Relaxed structures: P-6m2 NbN(10-10) on P63/mmc LiNbO2(0001)

5 cells of NbN(10-10) on 6 of LiNbO2(0001), with [0001] along [2-1-10]; the film is strained by +2.1% and +0.8% in the plane and −0.7% along its normal. The learned potential PET-MAD placed the film on the substrate, for up to three pairs of terminations. DFT then relaxed up to 6 Å on each side of the interface, with the rest of the substrate held and the rest of the film rigid, and the same atoms of each slab alone.

The interface (24 Li, 25 N, 49 Nb and 48 O atoms), relaxed in r2SCAN+rVV10:
146
Lattice="-1.4481 2.5081 0 -13.0327 -7.5244 0 0 0 46.08" pbc="T T F"
Li -14.437 -4.994 6.608
Li -10.092 -2.486 6.608
Li -5.748 0.023 6.608
O -10.107 -4.165 7.442
O -5.763 -1.656 7.442
O -1.418 0.852 7.442
O -13.052 -4.193 7.516
O -8.707 -1.685 7.516
O -4.363 0.823 7.516
Nb -13.02 -5.847 8.828
Nb -11.595 -3.351 8.766
Nb -8.675 -3.339 8.828
Nb -7.25 -0.843 8.766
Nb -4.331 -0.831 8.828
Nb -2.906 1.665 8.766
O -13.016 -4.172 10.14
O -10.148 -4.187 10.105
O -8.672 -1.664 10.14
O -5.804 -1.679 10.105
O -4.328 0.844 10.14
O -1.46 0.829 10.105
Li -11.572 -5.011 11.373
Li -10.136 -2.514 11.379
Li -7.228 -2.503 11.373
Li -5.792 -0.006 11.379
Li -2.884 0.005 11.373
Li -1.448 2.502 11.379
O -13.033 -5.852 12.643
O -10.137 -5.852 12.643
O -8.688 -3.344 12.643
O -5.792 -3.344 12.643
O -4.344 -0.836 12.643
O -1.448 -0.836 12.643
Nb -11.585 -6.688 13.967
Nb -10.136 -4.18 13.967
Nb -7.24 -4.18 13.967
Nb -5.792 -1.672 13.967
Nb -2.896 -1.672 13.967
Nb -1.448 0.836 13.967
O -13.033 -5.852 15.291
O -10.137 -5.852 15.291
O -8.688 -3.344 15.291
O -5.792 -3.344 15.291
O -4.344 -0.836 15.291
O -1.448 -0.836 15.291
Li -11.585 -5.016 16.558
Li -8.688 -5.016 16.558
Li -7.24 -2.508 16.558
Li -4.344 -2.508 16.558
Li -2.896 0 16.558
Li 0 0 16.558
O -11.585 -6.688 17.826
O -10.136 -4.18 17.826
O -7.24 -4.18 17.826
O -5.792 -1.672 17.826
O -2.896 -1.672 17.826
O -1.448 0.836 17.826
Nb -13.033 -5.852 19.15
Nb -10.137 -5.852 19.15
Nb -8.688 -3.344 19.15
Nb -5.792 -3.344 19.15
Nb -4.344 -0.836 19.15
Nb -1.448 -0.836 19.15
O -11.585 -6.688 20.474
O -10.136 -4.18 20.474
O -7.24 -4.18 20.474
O -5.792 -1.672 20.474
O -2.896 -1.672 20.474
O -1.448 0.836 20.474
Li -11.57 -5.007 21.747
Li -2.895 0.002 21.734
Li -0.003 -0.001 21.728
Li -8.698 -5.02 21.771
Li -7.235 -2.503 21.761
Li -4.358 -2.515 21.754
O -13.031 -5.849 22.97
O -10.117 -5.838 23.045
O -8.704 -3.351 23.036
O -5.789 -3.34 23.041
O -4.361 -0.843 22.998
O -1.447 -0.834 22.986
Nb -11.596 -6.693 24.289
Nb -7.249 -4.183 24.334
Nb -2.902 -1.673 24.296
Nb -1.439 0.844 24.304
Nb -10.138 -4.178 24.399
Nb -5.779 -1.662 24.37
O -13.03 -5.848 25.529
O -5.82 -3.357 25.649
O -8.652 -3.321 25.597
O -4.288 -0.801 25.552
O -1.464 -0.843 25.589
O -10.214 -5.894 25.659
Li -7.249 -2.51 26.74
Li -11.759 -5.113 26.761
Li -2.707 0.112 26.753
N -12.442 -5.505 28.717
N -7.26 -2.513 28.73
N -2.069 0.484 28.716
N -9.875 -4.023 28.793
N -4.641 -1.001 28.796
Nb -0.017 -0.003 29.34
Nb -10.426 -6.013 29.416
Nb -7.851 -4.526 29.382
Nb -5.22 -3.007 29.381
Nb -2.642 -1.519 29.419
N -11.171 -4.771 31.128
N -8.558 -3.262 31.109
N -5.959 -1.762 31.109
N -3.344 -0.252 31.128
N -0.741 1.251 31.078
Nb -11.753 -6.779 31.937
Nb -9.138 -5.269 31.949
Nb -6.534 -3.766 31.94
Nb -3.929 -2.262 31.949
Nb -1.313 -0.751 31.937
N -12.469 -5.521 33.641
N -9.863 -4.016 33.641
N -7.256 -2.511 33.641
N -4.65 -1.006 33.641
N -2.043 0.499 33.641
Nb -10.445 -6.024 34.481
Nb -7.839 -4.519 34.481
Nb -5.232 -3.014 34.481
Nb -2.626 -1.509 34.481
Nb -0.019 -0.004 34.481
N -11.171 -4.77 36.175
N -8.564 -3.265 36.175
N -5.958 -1.76 36.175
N -3.351 -0.255 36.175
N -0.745 1.25 36.175
Nb -11.749 -6.777 37.024
Nb -9.142 -5.272 37.024
Nb -6.536 -3.767 37.024
Nb -3.929 -2.262 37.024
Nb -1.323 -0.757 37.024
N -12.472 -5.522 38.715
N -9.866 -4.017 38.715
N -7.259 -2.513 38.715
N -4.653 -1.008 38.715
N -2.046 0.497 38.715
Nb -10.444 -6.021 39.504
Nb -7.838 -4.516 39.504
Nb -5.231 -3.012 39.504
Nb -2.625 -1.507 39.504
Nb -0.018 -0.002 39.504

The strained slab of P-6m2 NbN(10-10) alone (25 N and 25 Nb atoms), relaxed in r2SCAN+rVV10:
50
Lattice="-1.4481 2.5081 0 -13.0327 -7.5244 0 0 0 24" pbc="T T F"
N -12.469 -5.517 6.671
N -9.862 -4.012 6.671
N -7.256 -2.507 6.671
N -4.649 -1.002 6.671
N -2.042 0.503 6.671
Nb -10.442 -6.018 7.242
Nb -7.835 -4.513 7.242
Nb -5.228 -3.008 7.242
Nb -2.622 -1.503 7.242
Nb -0.015 0.001 7.242
N -11.165 -4.764 9.003
N -8.559 -3.259 9.003
N -5.952 -1.754 9.003
N -3.346 -0.25 9.003
N -0.739 1.255 9.003
Nb -11.744 -6.771 9.825
Nb -9.138 -5.266 9.825
Nb -6.531 -3.761 9.825
Nb -3.925 -2.256 9.825
Nb -1.318 -0.751 9.825
N -12.467 -5.516 11.524
N -9.861 -4.011 11.524
N -7.254 -2.507 11.524
N -4.648 -1.002 11.524
N -2.041 0.503 11.524
Nb -10.443 -6.019 12.363
Nb -7.837 -4.514 12.363
Nb -5.23 -3.009 12.363
Nb -2.623 -1.504 12.363
Nb -0.017 0.001 12.363
N -11.169 -4.765 14.057
N -8.562 -3.26 14.057
N -5.955 -1.755 14.057
N -3.349 -0.25 14.057
N -0.742 1.254 14.057
Nb -11.747 -6.772 14.906
Nb -9.14 -5.268 14.906
Nb -6.534 -3.763 14.906
Nb -3.927 -2.258 14.906
Nb -1.321 -0.753 14.906
N -12.47 -5.518 16.598
N -9.864 -4.013 16.598
N -7.257 -2.508 16.598
N -4.651 -1.003 16.598
N -2.044 0.502 16.598
Nb -10.442 -6.017 17.387
Nb -7.836 -4.512 17.387
Nb -5.229 -3.007 17.387
Nb -2.622 -1.502 17.387
Nb -0.016 0.003 17.387
